Relaxed surfaces of ZnBr2 (Ibam)

Miller indices refer to the conventional cell with roughly a = 5.7 Å, b = 10.7 Å, c = 6.5 Å. A slab's termination, or an adsorbate's site, needn't be the most stable one. Unless it was free, the lattice is the bulk crystal's, which may come from another functional.

A (010) slab (12 Br and 6 Zn atoms), relaxed in r2SCAN+rVV10:
18
Lattice="5.582 0 0 0 6.2073 0 0 0 26.9454" pbc="T T F"
Br 1.296 0 6.903
Br 4.285 3.104 6.903
Zn 0 1.552 8.24
Zn 0 4.656 8.24
Br 4.259 0 9.553
Br 1.323 3.104 9.553
Br 1.466 0 12.164
Br 4.116 3.104 12.164
Zn 2.791 1.552 13.473
Zn 2.791 4.656 13.473
Br 4.116 0 14.782
Br 1.466 3.104 14.782
Br 1.323 0 17.392
Br 4.259 3.104 17.392
Zn 0 1.552 18.705
Zn 0 4.656 18.705
Br 4.285 0 20.042
Br 1.296 3.104 20.042

A (110) slab (12 Br and 6 Zn atoms), relaxed in r2SCAN+rVV10:
18
Lattice="6.2073 0 0 -3.1037 5.8986 0 0 0 27.35" pbc="T T F"
Br 0 2.907 6.937
Br 3.104 5.106 8.227
Zn -1.55 3.32 8.751
Zn 1.55 3.32 8.751
Br 3.104 1.509 9.182
Br 0 3.777 10.558
Br 0 0.078 11.896
Br 3.104 2.383 13.086
Zn 1.553 0.616 13.675
Zn 4.654 0.616 13.675
Br 0 4.748 14.264
Br 0 1.155 15.454
Br 3.104 3.354 16.792
Br 0 5.622 18.168
Zn -1.553 3.811 18.599
Zn 1.553 3.811 18.599
Br 0 2.025 19.123
Br 3.104 4.224 20.413

A (120) slab (24 Br and 12 Zn atoms), relaxed in r2SCAN+rVV10:
36
Lattice="6.2073 0 0 0 15.2528 0 0 0 27.1697" pbc="T T F"
Br 3.104 11.337 7.134
Br 0 9.347 8.764
Br 0 1.667 8.935
Zn 1.553 11.197 8.987
Zn 4.655 11.197 8.987
Br 0 13.053 9.091
Br 3.104 7.282 10.529
Zn 1.55 1.559 10.791
Zn 4.657 1.559 10.791
Br 3.104 3.418 10.76
Br 3.104 11.109 10.847
Br 3.104 14.95 10.761
Br 0 5.293 12.223
Zn 1.555 7.143 12.39
Zn 4.652 7.143 12.39
Br 0 8.994 12.585
Br 0 1.479 12.65
Br 0 12.795 12.927
Br 3.104 6.951 14.243
Br 3.104 3.015 14.519
Br 3.104 10.753 14.584
Zn 1.549 12.604 14.78
Zn 4.659 12.604 14.78
Br 3.104 14.454 14.947
Br 0 8.637 16.322
Br 0 1.076 16.409
Zn 1.554 2.935 16.378
Zn 4.654 2.935 16.378
Br 0 4.797 16.409
Br 0 12.465 16.64
Br 3.104 6.694 18.078
Br 3.104 2.827 18.235
Zn 1.551 8.55 18.183
Zn 4.656 8.55 18.183
Br 3.104 10.4 18.406
Br 0 8.41 20.035

A (100) slab (20 Br and 10 Zn atoms), relaxed in r2SCAN+rVV10:
30
Lattice="6.2073 0 0 0 10.393 0 0 0 27.7587" pbc="T T F"
Br 0 1.287 6.903
Br 3.104 9.106 6.903
Zn 1.552 0 8.245
Zn 4.656 0 8.245
Br 3.104 1.342 9.537
Br 0 9.051 9.537
Br 0 3.921 9.762
Br 3.104 6.472 9.762
Zn 1.552 5.197 11.116
Zn 4.656 5.197 11.116
Br 3.104 3.879 12.433
Br 0 6.514 12.433
Br 0 1.29 12.537
Br 3.104 9.103 12.537
Zn 1.552 0 13.879
Zn 4.656 0 13.879
Br 3.104 1.29 15.222
Br 0 9.103 15.222
Br 0 3.879 15.325
Br 3.104 6.514 15.325
Zn 1.552 5.197 16.642
Zn 4.656 5.197 16.642
Br 3.104 3.921 17.997
Br 0 6.472 17.997
Br 0 1.342 18.222
Br 3.104 9.051 18.222
Zn 1.552 0 19.514
Zn 4.656 0 19.514
Br 3.104 1.287 20.856
Br 0 9.106 20.856

A (130) slab (20 Br and 10 Zn atoms), relaxed in r2SCAN+rVV10:
30
Lattice="6.2073 0 0 -3.1037 9.8544 0 0 0 29.3337" pbc="T T F"
Br 0 5.313 7.08
Br 3.104 3.153 8.495
Zn -1.552 4.969 8.904
Zn 1.552 4.969 8.904
Br 3.104 6.81 9.186
Br 0 0.869 9.826
Br 0 4.637 10.738
Br 0 8.451 11.036
Zn 1.55 0.362 11.62
Zn 4.658 0.362 11.62
Br 3.104 2.124 12.213
Br 3.104 5.821 12.842
Br 3.104 9.698 13.409
Br 0 3.629 14.418
Zn -1.548 5.481 14.667
Zn 1.548 5.481 14.667
Br 0 7.332 14.916
Br 3.104 1.263 15.925
Br 3.104 5.14 16.492
Br 3.104 8.837 17.121
Zn 1.554 0.744 17.713
Zn 4.653 0.744 17.713
Br 0 2.51 18.297
Br 0 6.324 18.596
Br 3.104 0.237 19.508
Br 3.104 4.151 20.148
Zn -1.552 5.992 20.429
Zn 1.552 5.992 20.429
Br 3.104 7.808 20.839
Br 0 5.648 22.253
